Relaxed surfaces of YCaNiTaO6 (P21)

Miller indices refer to the conventional cell with roughly a = 5.4 Å, b = 5.6 Å, c = 7.7 Å, beta = 90.7°. A slab's termination, or an adsorbate's site, needn't be the most stable one. Unless it was free, the lattice is the bulk crystal's, which may come from another functional.

A (101) slab (12 Ca, 12 Ni, 72 O, 12 Ta and 12 Y atoms), relaxed in r2SCAN+U with the first 46 atoms held:
120
Lattice="5.6249 0 0 0 9.4824 0 0 0 41.6486" pbc="T T F"
O 0.217 5.369 15.735
O 2.586 0.583 15.82
Ni 2.834 2.552 16.437
Ni 0.022 7.314 16.424
O 5.399 9.284 17.041
O 3.029 4.497 17.127
O 1.06 2.221 17.464
Ca 5.321 4.105 17.583
O 1.736 7.063 17.606
Y 3.198 8.831 17.594
O 3.951 1.88 18.04
O 4.45 6.77 18.088
Ta 0.01 1.072 18.633
Ta 2.822 5.697 18.622
O 1.637 0 19.167
O 1.139 4.89 19.215
O 4.549 9.189 19.649
Ca 2.508 2.665 19.672
Y 0.385 7.421 19.661
O 3.872 4.548 19.791
O 0.217 2.273 20.128
O 2.586 6.968 20.214
Ni 0.022 4.217 20.818
Ni 2.834 8.937 20.831
O 5.399 6.187 21.435
O 3.029 1.4 21.52
O 1.06 8.607 21.857
Ca 5.321 1.008 21.976
O 1.736 3.966 21.999
Y 3.198 5.734 21.988
O 3.951 8.265 22.434
O 4.45 3.673 22.482
Ta 2.822 2.6 23.016
Ta 0.01 7.458 23.026
O 1.139 1.793 23.608
O 1.637 6.385 23.561
O 4.549 6.092 24.043
Y 0.385 4.324 24.054
Ca 2.508 9.05 24.066
O 3.872 1.451 24.185
O 0.217 8.658 24.522
O 2.586 3.871 24.607
Ni 0.022 1.121 25.211
Ni 2.834 5.841 25.225
O 5.399 3.09 25.829
O 3.029 7.785 25.914
Ni 2.706 8.975 8.02
O 3.149 1.275 8.234
O 5.216 6.066 8.244
O 1.002 8.54 8.522
O 1.772 3.825 8.922
Y 3.309 5.404 9.045
Ca 5.27 0.83 9.092
O 3.897 8.172 9.221
O 4.429 3.466 9.417
Ta 0.049 7.232 9.63
Ta 2.799 2.441 9.755
O 1.652 6.305 10.322
O 1.169 1.62 10.469
Y 0.406 4.143 10.86
O 4.568 5.963 10.858
O 3.853 1.264 11.001
Ca 2.498 8.873 11.029
O 0.173 8.54 11.181
O 2.589 3.721 11.432
Ni 0.005 0.932 12.041
Ni 2.838 5.657 12.085
O 5.4 2.9 12.645
O 3.032 7.559 12.78
O 1.042 5.334 13.048
Ca 5.366 7.266 13.046
O 1.744 0.645 13.196
Y 3.189 2.448 13.159
O 3.938 4.963 13.65
O 4.455 0.353 13.689
Ta -0.001 4.178 14.233
Ta 2.829 8.784 14.272
O 1.634 3.096 14.758
O 1.123 7.988 14.809
O 4.548 2.801 15.248
Y 0.381 1.039 15.26
Ca 2.503 5.757 15.282
O 3.849 7.647 15.451
O 1.037 5.508 26.197
O 1.736 0.872 26.4
Y 3.193 2.633 26.388
Ca 5.315 7.398 26.367
O 3.935 5.167 26.84
O 4.446 0.577 26.891
Ta 0.016 4.371 27.376
Ta 2.812 8.977 27.415
O 1.643 3.319 27.959
O 1.125 8.192 27.999
Y 0.376 1.225 28.49
O 4.557 3.027 28.453
Ca 2.553 5.889 28.602
O 3.854 7.821 28.6
O 0.22 5.596 28.869
O 2.587 0.773 29.004
Ni 2.818 2.741 29.608
Ni 0.026 7.498 29.564
O 5.401 9.434 30.217
O 2.985 4.614 30.468
O 1.04 2.408 30.647
Ca 5.311 4.282 30.62
O 1.755 7.192 30.791
Y 3.218 9.012 30.789
O 3.982 2.053 31.179
O 4.465 6.85 31.327
Ta 5.611 1.232 31.894
Ta 2.862 5.923 32.019
O 1.617 0.206 32.231
O 1.085 4.983 32.427
Ca 2.457 2.842 32.556
Y 0.497 7.75 32.603
O 4.585 9.33 32.727
O 3.814 4.615 33.127
O 0.337 2.398 33.415
O 2.403 7.089 33.405
Ni 5.518 4.18 33.628

A (100) slab (12 Ca, 12 Ni, 72 O, 12 Ta and 12 Y atoms), relaxed in r2SCAN+U with the first 52 atoms held:
120
Lattice="5.6249 0 0 0 15.5022 0 0 0 32.0238" pbc="T T F"
O 2.586 7.545 12.6
O 2.586 15.296 12.6
O 1.06 2.075 13.025
O 1.139 5.266 12.955
O 1.06 9.826 13.025
O 1.139 13.017 12.955
O 3.872 5.312 13.624
O 3.872 13.063 13.624
O 3.951 2.121 13.694
O 3.951 9.872 13.694
O 5.399 7.593 14.049
O 5.399 15.344 14.049
Ta 0.01 1.791 14.639
Ca 2.508 3.693 14.593
Ta 0.01 9.542 14.639
Ca 2.508 11.444 14.593
Ni 0.022 5.621 14.657
Ni 0.022 13.372 14.657
Y 3.198 7.534 14.761
Y 3.198 15.285 14.761
O 0.217 3.628 15.191
O 0.217 11.379 15.191
O 1.637 1.21 15.688
O 1.637 8.962 15.688
O 1.736 6.084 15.773
O 1.736 13.835 15.773
O 4.549 1.242 16.251
O 4.45 6.115 16.336
O 4.549 8.993 16.251
O 4.45 13.867 16.336
O 3.029 3.698 16.833
O 3.029 11.449 16.833
Y 0.385 7.544 17.263
Y 0.385 15.295 17.263
Ni 2.834 1.705 17.367
Ca 5.321 3.633 17.431
Ta 2.822 5.535 17.384
Ni 2.834 9.456 17.367
Ca 5.321 11.384 17.431
Ta 2.822 13.286 17.384
O 2.586 7.484 17.975
O 2.586 15.235 17.975
O 1.139 5.205 18.33
O 1.139 12.956 18.33
O 1.06 2.014 18.4
O 1.06 9.766 18.4
O 3.872 5.251 18.999
O 3.872 13.002 18.999
O 3.951 2.06 19.069
O 3.951 9.811 19.069
O 5.399 7.532 19.424
O 5.399 15.284 19.424
O 1.221 2.249 7.687
O 1.221 10 7.687
O 3.915 1.892 8.422
O 3.915 9.643 8.422
O 5.466 7.541 8.912
O 5.466 15.292 8.912
Ta 0.092 1.803 8.994
Ta 0.091 9.554 8.994
Ca 2.565 3.461 9.18
Ca 2.565 11.212 9.18
Ni 0.135 5.715 9.549
Ni 0.134 13.466 9.549
Y 3.313 0.083 9.633
Y 3.313 7.834 9.634
O 0.168 3.75 9.681
O 0.168 11.501 9.681
O 1.64 1.394 10.35
O 1.895 6.127 10.285
O 1.64 9.145 10.35
O 1.895 13.878 10.285
O 4.551 1.376 10.996
O 4.491 6.177 11.012
O 4.551 9.127 10.996
O 4.491 13.928 11.012
O 3.02 3.767 11.444
O 3.02 11.518 11.444
Ca 5.338 3.594 11.924
Y 0.386 7.716 11.874
Ca 5.338 11.345 11.924
Y 0.386 15.467 11.874
Ni 2.838 1.807 12.04
Ta 2.814 5.575 12.038
Ni 2.838 9.558 12.04
Ta 2.814 13.326 12.038
Ta 0.001 1.751 19.985
Ni 0.026 5.519 19.984
Ta 0.001 9.502 19.985
Ni 0.026 13.27 19.984
Ca 2.525 3.732 20.1
Y 3.199 7.361 20.15
Ca 2.525 11.483 20.1
Y 3.199 15.113 20.15
O 0.208 3.559 20.58
O 0.208 11.31 20.58
O 1.679 1.149 21.012
O 1.738 5.95 21.028
O 1.679 8.9 21.012
O 1.738 13.701 21.028
O 4.708 1.199 21.739
O 4.452 5.932 21.674
O 4.708 8.95 21.739
O 4.452 13.683 21.674
O 2.981 3.576 22.342
O 2.981 11.327 22.342
Y 0.501 7.243 22.39
Y 0.501 14.994 22.39
Ni 2.947 1.611 22.474
Ni 2.947 9.362 22.474
Ca 5.378 3.865 22.844
Ca 5.377 11.616 22.844
Ta 2.904 5.523 23.03
Ta 2.904 13.274 23.03
O 2.654 7.536 23.112
O 2.654 15.287 23.112
O 1.103 5.434 23.602
O 1.103 13.185 23.602
O 4.034 5.077 24.337
O 4.033 12.828 24.337
